Relaxed point defects in Pt3GaSi5 (Pmn21)

Each is one defect in a periodic cell, named by the atoms that it adds and removes. Nearby atoms may have rearranged, and its site needn't be the most stable one. Unless it was free, the lattice is the bulk crystal's, which may come from another functional.

Al in place of one Si atom (AlGa8Pt24Si39), relaxed in r2SCAN:
72
Lattice="0 11.5098 0 8.4284 5.7549 -6.0185 -16.8568 -23.0195 0" pbc="T T T"
Pt -5.652 -12.983 -5.97
Pt -5.662 -7.236 -5.989
Pt -2.743 -7.233 -5.991
Pt -2.777 -1.468 -5.985
Pt 2.77 -1.469 -5.981
Pt 5.636 4.283 -5.996
Pt 5.672 10.04 -5.979
Pt 2.771 4.307 -5.895
Si -7.043 -9.133 -5.278
Si -4.201 -9.026 -5.306
Si -7.029 -3.391 -5.267
Si -1.401 -3.389 -5.279
Si -4.208 -3.288 -5.295
Si -1.381 2.364 -5.286
Si 1.4 2.363 -5.287
Si 4.204 2.46 -5.314
Si 1.399 8.126 -5.273
Si 7.031 8.117 -5.284
Si 4.219 8.236 -5.3
Si 7.024 13.879 -5.282
Si -11.246 -17.734 -3.729
Si -11.225 -11.979 -3.721
Ga -8.414 -12.016 -3.695
Ga -8.448 -6.295 -3.714
Si -2.779 -6.251 -3.726
Si -5.621 -6.245 -3.724
Si -2.811 -0.468 -3.72
Ga 0.007 -0.513 -3.699
Si -5.6 -0.403 -3.72
Ga 0.013 5.24 -3.718
Si 2.809 11.04 -3.724
Si 2.827 5.301 -3.64
Pt -4.189 -4.34 -3.114
Pt -4.197 1.522 -3.076
Pt 4.219 7.265 -3.066
Pt 4.213 12.988 -3.081
Pt -9.876 -15.797 -2.981
Pt -9.878 -10.03 -2.977
Pt -6.986 -10.003 -2.974
Pt -7.006 -4.338 -2.994
Pt -1.43 -4.279 -2.977
Pt -1.43 1.474 -2.979
Pt 1.446 1.478 -2.974
Pt 1.447 7.237 -2.967
Si -11.218 -13.865 -2.27
Si -8.444 -8.217 -2.28
Si -11.249 -8.114 -2.271
Si -5.608 -8.109 -2.26
Si -8.406 -2.485 -2.318
Si -2.832 -2.383 -2.291
Si 0.007 3.295 -2.296
Si -2.788 3.396 -2.257
Si -0.005 9.047 -2.297
Si 2.814 9.154 -2.267
Al -5.603 -2.392 -2.243
Si 2.826 3.377 -2.248
Si -15.455 -16.786 -0.698
Ga -12.637 -16.738 -0.681
Si -15.449 -11.033 -0.706
Ga -12.638 -10.999 -0.685
Si -9.831 -11.031 -0.716
Si -9.83 -5.283 -0.715
Si -7.024 -5.286 -0.722
Ga -4.211 -5.244 -0.714
Si -7.008 0.483 -0.708
Ga -4.225 0.524 -0.686
Si -1.414 0.474 -0.718
Si -1.401 6.233 -0.71
Pt -8.435 -7.242 -0.059
Pt -8.403 -1.473 -0.093
Pt 0.012 4.274 -0.068
Pt -0.019 10.034 -0.082
